Relaxed structures from a DFT study of Sr on Hf's site in HfO2 (P21/c)

They can include metastable forms and reference structures, such as a clean host or a free molecule. Learned potentials proposed many of the starting structures, and made any amorphous part.

A periodic cell (Hf47O96Sr, charge -2), relaxed in HSE06:
144
Lattice="-4.2463 10.3485 -5.2284 4.2463 10.3485 5.2284 11.134 -5.1742 -5.2284" pbc="T T T"
Hf 7.785 7.544 -8.919
O 6.22 6.411 -7.953
O 6.705 3.905 -7.774
O 6.702 9.073 -7.716
O 8.519 1.722 -7.034
O 3.398 6.865 -7.043
O 8.534 6.898 -7.039
Hf 5.102 2.802 -6.766
Hf 0 7.994 -6.763
Hf 5.108 7.983 -6.755
Hf 7.356 0.196 -6.306
Hf 2.189 5.388 -6.324
Hf 7.318 5.384 -6.32
Hf 2.204 10.588 -6.305
Hf 7.345 10.561 -6.312
O 9.111 -0.907 -6.102
O 3.814 4.244 -6.023
O 9.047 4.297 -6.021
O 3.923 9.447 -6.012
O -1.188 9.488 -6.026
O 9.067 9.473 -6.023
O 5.669 1.234 -5.477
O 10.909 11.681 -5.362
O 10.9 -3.855 -5.339
O 10.899 1.335 -5.338
O 6.109 3.999 -5.283
O 0.621 6.512 -5.341
O 10.923 6.536 -5.343
O 5.758 6.557 -5.342
O 0.63 11.699 -5.283
O 5.803 11.663 -5.31
O 1.107 9.014 -5.111
O 6.261 9.037 -5.111
O 8.112 0.663 -4.481
O 8.078 6.048 -4.433
O 2.926 6.058 -4.433
O -2.173 11.213 -4.416
O 8.111 11.238 -4.434
O 2.909 11.164 -4.345
Hf 9.806 -0.237 -4.166
Hf 4.636 4.976 -4.154
Hf 9.835 4.984 -4.136
Hf -0.448 10.14 -4.134
Hf 4.663 10.135 -4.14
Hf 9.813 10.137 -4.138
Hf 9.816 15.296 -4.145
Sr 6.904 2.449 -3.735
Hf 12.017 2.383 -3.683
Hf 1.76 7.554 -3.697
Hf 6.899 7.554 -3.714
Hf 12.037 7.551 -3.699
Hf 1.765 12.719 -3.69
Hf 6.895 12.71 -3.702
Hf 12.03 12.721 -3.706
O 8.66 -1.783 -3.435
O 3.471 3.445 -3.43
O -1.624 8.63 -3.412
O 3.485 8.624 -3.414
O 8.62 8.648 -3.408
O -1.629 13.809 -3.413
O 3.487 13.799 -3.422
O 8.61 13.814 -3.418
O 8.863 3.518 -3.326
O 5.316 6.501 -2.755
O 10.472 11.61 -2.773
O 10.477 1.236 -2.712
O 0.196 6.432 -2.725
O 10.461 6.436 -2.72
O 0.193 11.6 -2.706
O 5.305 11.614 -2.728
O 5.317 16.779 -2.732
O 5.173 1.156 -2.597
O 5.85 -1.286 -2.505
O 0.683 3.925 -2.512
O 11.107 3.926 -2.465
O 0.679 9.095 -2.497
O 5.798 9.115 -2.507
O 10.937 9.077 -2.504
O 0.676 14.27 -2.49
O 5.787 14.269 -2.511
O 5.641 4.063 -2.435
O 2.464 1.748 -1.793
O 12.8 1.694 -1.817
O 2.512 6.889 -1.812
O 7.639 6.883 -1.825
O 12.787 6.877 -1.823
O 7.621 12.047 -1.834
O 2.498 12.091 -1.781
O 2.517 17.257 -1.802
O 7.703 1.684 -1.597
Hf -0.864 2.782 -1.542
Hf 4.229 2.794 -1.526
Hf 9.361 2.804 -1.502
Hf -0.902 7.98 -1.518
Hf 4.235 7.976 -1.541
Hf 9.355 7.974 -1.52
Hf 4.232 13.149 -1.53
Hf -0.891 13.156 -1.523
Hf 1.339 0.213 -1.086
Hf 1.333 5.388 -1.078
Hf 6.441 5.407 -1.085
Hf 11.609 5.384 -1.086
Hf 1.337 10.567 -1.085
Hf 6.464 10.558 -1.084
Hf 1.342 15.743 -1.092
O 3.036 4.302 -0.787
O 8.161 4.319 -0.789
O 13.34 4.298 -0.798
O 8.139 9.431 -0.788
O 3.058 9.49 -0.818
O 3.061 14.671 -0.82
O 4.882 6.51 -0.119
O 10.017 6.489 -0.114
O 4.882 11.676 -0.12
O 0.271 3.822 0.103
O 5.361 3.846 0.142
O 10.486 3.84 0.12
O 0.25 9.025 0.103
O 5.361 9.011 0.109
O 10.484 8.98 0.104
O 0.253 14.205 0.119
O 5.343 14.186 0.11
O 0.261 19.357 0.1
O 12.339 6.027 0.806
O 2.075 6.05 0.804
O 7.198 6.059 0.819
O 2.069 11.199 0.812
O 7.189 11.211 0.804
O 2.075 16.384 0.807
Hf 3.79 4.96 1.084
Hf 8.912 4.959 1.08
Hf 3.794 10.126 1.08
Hf 8.947 10.161 1.091
Hf 3.795 15.309 1.086
Hf 11.153 7.537 1.526
Hf 6.033 7.56 1.531
Hf 6.019 12.718 1.52
O 2.645 8.607 1.793
O 7.745 8.649 1.823
O 2.636 13.779 1.775
O 4.467 6.429 2.491
O 4.444 11.587 2.487
O 4.939 9.095 2.724
Hf 3.366 7.97 3.69

A periodic cell (Hf47O96Sr, charge -2), relaxed in DD-r2SCAN (22% exact exchange):
144
Lattice="-4.2408 10.328 -5.2028 4.2408 10.328 5.2028 11.0645 -5.164 -5.2028" pbc="T T T"
Hf 7.715 7.534 -8.873
O 6.156 6.396 -7.905
O 6.652 3.902 -7.739
O 6.648 9.058 -7.682
O 8.434 1.746 -6.97
O 3.339 6.877 -6.986
O 8.45 6.911 -6.979
Hf 5.054 2.794 -6.731
Hf -0.023 7.976 -6.728
Hf 5.061 7.964 -6.721
Hf 7.296 0.193 -6.272
Hf 2.151 5.376 -6.292
Hf 7.261 5.371 -6.288
Hf 7.285 10.537 -6.279
Hf 2.167 10.565 -6.273
O 9.066 -0.87 -6.095
O 3.788 4.26 -6.013
O 9.001 4.317 -6.012
O -1.191 9.49 -6.012
O 3.898 9.456 -6.004
O 9.019 9.479 -6.012
O 5.615 1.235 -5.443
O 10.821 -3.842 -5.306
O 10.817 1.337 -5.302
O 6.063 3.989 -5.259
O 0.589 6.504 -5.307
O 5.704 6.546 -5.309
O 10.843 6.525 -5.309
O 5.747 11.643 -5.279
O 0.599 11.679 -5.253
O 10.83 11.661 -5.328
O 1.089 8.996 -5.091
O 6.216 9.016 -5.09
O 8.028 0.624 -4.427
O 2.877 6.025 -4.39
O 8.002 6.005 -4.382
O -2.195 11.17 -4.372
O 8.038 11.193 -4.39
O 2.86 11.118 -4.301
Hf 9.743 -0.231 -4.14
Hf 4.599 4.97 -4.132
Hf 9.773 4.975 -4.112
Hf -0.461 10.123 -4.111
Hf 4.624 10.119 -4.119
Hf 9.751 10.121 -4.117
Hf 9.753 15.27 -4.122
Sr 6.858 2.448 -3.718
Hf 11.939 2.384 -3.663
Hf 1.734 7.544 -3.678
Hf 6.848 7.543 -3.694
Hf 11.962 7.541 -3.679
Hf 1.741 12.698 -3.674
Hf 6.844 12.69 -3.683
Hf 11.955 12.7 -3.686
O 8.624 -1.808 -3.44
O 3.455 3.418 -3.43
O -1.615 8.59 -3.412
O 3.468 8.586 -3.416
O 8.581 8.607 -3.412
O 3.472 13.749 -3.428
O -1.62 13.76 -3.413
O 8.569 13.765 -3.42
O 8.847 3.459 -3.346
O 10.403 11.587 -2.752
O 10.409 1.229 -2.689
O 0.175 6.418 -2.703
O 10.391 6.423 -2.699
O 5.271 6.487 -2.734
O 0.174 11.577 -2.687
O 5.26 11.588 -2.708
O 5.272 16.744 -2.712
O 5.131 1.153 -2.581
O 5.814 -1.279 -2.498
O 0.675 3.921 -2.503
O 11.049 3.929 -2.455
O 0.671 9.081 -2.489
O 5.764 9.099 -2.5
O 10.878 9.064 -2.495
O 0.668 14.245 -2.482
O 5.753 14.243 -2.503
O 5.607 4.058 -2.426
O 12.712 1.716 -1.786
O 2.43 1.765 -1.764
O 2.473 6.899 -1.781
O 7.575 6.895 -1.794
O 12.699 6.892 -1.79
O 7.559 12.046 -1.804
O 2.46 12.092 -1.753
O 2.479 17.246 -1.772
O 7.632 1.715 -1.558
Hf -0.867 2.777 -1.531
Hf 4.202 2.788 -1.517
Hf 9.308 2.795 -1.494
Hf -0.904 7.963 -1.506
Hf 4.206 7.959 -1.531
Hf 9.302 7.956 -1.512
Hf -0.893 13.128 -1.513
Hf 4.203 13.121 -1.521
Hf 1.324 0.211 -1.079
Hf 1.316 5.376 -1.07
Hf 6.4 5.395 -1.079
Hf 11.544 5.374 -1.077
Hf 1.321 10.544 -1.08
Hf 6.422 10.535 -1.078
Hf 1.326 15.71 -1.086
O 3.027 4.316 -0.799
O 8.136 4.34 -0.813
O 13.285 4.315 -0.811
O 8.106 9.434 -0.803
O 3.052 9.496 -0.832
O 3.056 14.666 -0.834
O 4.846 6.501 -0.111
O 9.957 6.48 -0.105
O 4.846 11.658 -0.112
O 0.271 3.813 0.1
O 5.337 3.838 0.136
O 10.438 3.831 0.115
O 0.255 9.007 0.098
O 5.336 8.992 0.105
O 10.433 8.959 0.097
O 0.255 14.174 0.114
O 5.319 14.157 0.107
O 0.262 19.317 0.096
O 2.046 6.018 0.822
O 7.145 6.025 0.836
O 12.26 5.993 0.826
O 2.042 11.157 0.828
O 7.136 11.168 0.819
O 2.046 16.329 0.826
Hf 3.771 4.955 1.081
Hf 8.869 4.954 1.075
Hf 3.775 10.111 1.077
Hf 8.903 10.145 1.087
Hf 3.776 15.283 1.084
Hf 6.001 7.549 1.524
Hf 11.098 7.528 1.52
Hf 5.988 12.697 1.514
O 2.64 13.73 1.749
O 2.646 8.571 1.767
O 7.721 8.612 1.797
O 4.441 6.416 2.486
O 4.419 11.564 2.483
O 4.924 9.081 2.707
Hf 3.357 7.953 3.675

A periodic cell (Hf47O96Sr, charge -2), relaxed in r2SCAN:
144
Lattice="-4.2421 10.3633 -5.2226 4.2421 10.3633 5.2226 11.0983 -5.1817 -5.2226" pbc="T T T"
Hf 7.745 7.554 -8.908
O 6.18 6.417 -7.938
O 6.684 3.914 -7.765
O 6.679 9.09 -7.709
O 8.467 1.751 -6.996
O 3.36 6.901 -7.011
O 8.483 6.934 -7.004
Hf 5.078 2.808 -6.756
Hf -0.011 8.008 -6.753
Hf 5.084 7.997 -6.745
Hf 7.322 0.199 -6.298
Hf 2.165 5.399 -6.318
Hf 7.286 5.394 -6.313
Hf 2.18 10.606 -6.297
Hf 7.31 10.577 -6.305
O 9.094 -0.875 -6.12
O 3.804 4.275 -6.039
O 9.029 4.331 -6.036
O -1.186 9.523 -6.037
O 3.914 9.487 -6.027
O 9.047 9.512 -6.037
O 5.633 1.24 -5.465
O 10.851 -3.855 -5.327
O 10.847 1.342 -5.324
O 6.088 4.004 -5.277
O 0.596 6.527 -5.329
O 10.874 6.548 -5.332
O 5.721 6.569 -5.331
O 0.606 11.719 -5.274
O 5.766 11.683 -5.302
O 10.86 11.702 -5.35
O 1.103 9.026 -5.108
O 6.243 9.047 -5.107
O 8.057 0.628 -4.445
O 2.892 6.046 -4.405
O 8.03 6.026 -4.398
O -2.191 11.209 -4.387
O 8.066 11.232 -4.405
O 2.877 11.158 -4.317
Hf 9.774 -0.237 -4.155
Hf 4.616 4.984 -4.146
Hf 9.805 4.989 -4.126
Hf 4.643 10.149 -4.132
Hf -0.454 10.153 -4.125
Hf 9.781 10.151 -4.13
Hf 9.784 15.317 -4.136
Hf 11.971 2.388 -3.679
Sr 6.875 2.453 -3.731
Hf 1.741 7.565 -3.693
Hf 6.869 7.563 -3.711
Hf 11.994 7.562 -3.695
Hf 1.749 12.737 -3.688
Hf 6.864 12.728 -3.699
Hf 11.986 12.738 -3.702
O 8.646 -1.813 -3.454
O 3.468 3.429 -3.446
O 8.868 3.474 -3.356
O -1.615 8.62 -3.427
O 3.479 8.616 -3.431
O 8.604 8.637 -3.427
O -1.621 13.807 -3.428
O 3.483 13.797 -3.442
O 8.593 13.811 -3.434
O 10.428 11.625 -2.764
O 10.433 1.233 -2.701
O 0.176 6.439 -2.715
O 10.416 6.444 -2.711
O 5.284 6.508 -2.747
O 0.175 11.615 -2.699
O 5.273 11.628 -2.721
O 5.284 16.801 -2.725
O 5.142 1.156 -2.592
O 5.836 -1.282 -2.505
O 0.684 3.935 -2.511
O 11.083 3.944 -2.464
O 0.68 9.113 -2.496
O 5.785 9.13 -2.507
O 10.911 9.095 -2.502
O 0.677 14.295 -2.489
O 5.773 14.293 -2.511
O 5.627 4.072 -2.433
O 12.745 1.722 -1.79
O 2.44 1.771 -1.769
O 2.484 6.923 -1.785
O 7.597 6.918 -1.799
O 12.734 6.914 -1.796
O 2.472 12.133 -1.758
O 7.58 12.088 -1.809
O 2.489 17.304 -1.777
O 7.655 1.718 -1.565
Hf -0.864 2.79 -1.535
Hf 4.215 2.802 -1.519
Hf 9.333 2.809 -1.497
Hf -0.902 7.995 -1.511
Hf 4.22 7.99 -1.535
Hf 9.327 7.988 -1.516
Hf -0.891 13.178 -1.517
Hf 4.217 13.171 -1.525
Hf 1.326 0.216 -1.085
Hf 1.319 5.399 -1.076
Hf 6.415 5.42 -1.085
Hf 11.571 5.397 -1.083
Hf 1.324 10.585 -1.085
Hf 6.436 10.576 -1.084
Hf 1.329 15.768 -1.092
O 3.033 4.33 -0.805
O 13.315 4.33 -0.816
O 8.152 4.353 -0.817
O 3.059 9.528 -0.837
O 8.124 9.466 -0.809
O 3.062 14.715 -0.839
O 4.853 6.523 -0.114
O 9.976 6.502 -0.108
O 4.854 11.698 -0.114
O 0.275 3.825 0.102
O 5.352 3.85 0.139
O 10.465 3.843 0.117
O 0.259 9.037 0.1
O 5.351 9.022 0.107
O 10.461 8.989 0.1
O 0.259 14.223 0.117
O 5.335 14.205 0.109
O 0.267 19.383 0.099
O 2.051 6.039 0.828
O 7.162 6.045 0.841
O 12.289 6.013 0.831
O 2.048 11.196 0.833
O 7.153 11.206 0.824
O 2.052 16.386 0.831
Hf 3.779 4.967 1.087
Hf 8.89 4.966 1.081
Hf 3.784 10.14 1.083
Hf 8.924 10.175 1.093
Hf 3.785 15.331 1.089
Hf 11.119 7.548 1.523
Hf 6.01 7.57 1.528
Hf 5.998 12.735 1.518
O 2.647 8.6 1.772
O 7.734 8.642 1.802
O 2.641 13.778 1.753
O 4.444 6.437 2.494
O 4.422 11.602 2.491
O 4.935 9.113 2.719
Hf 3.36 7.985 3.691
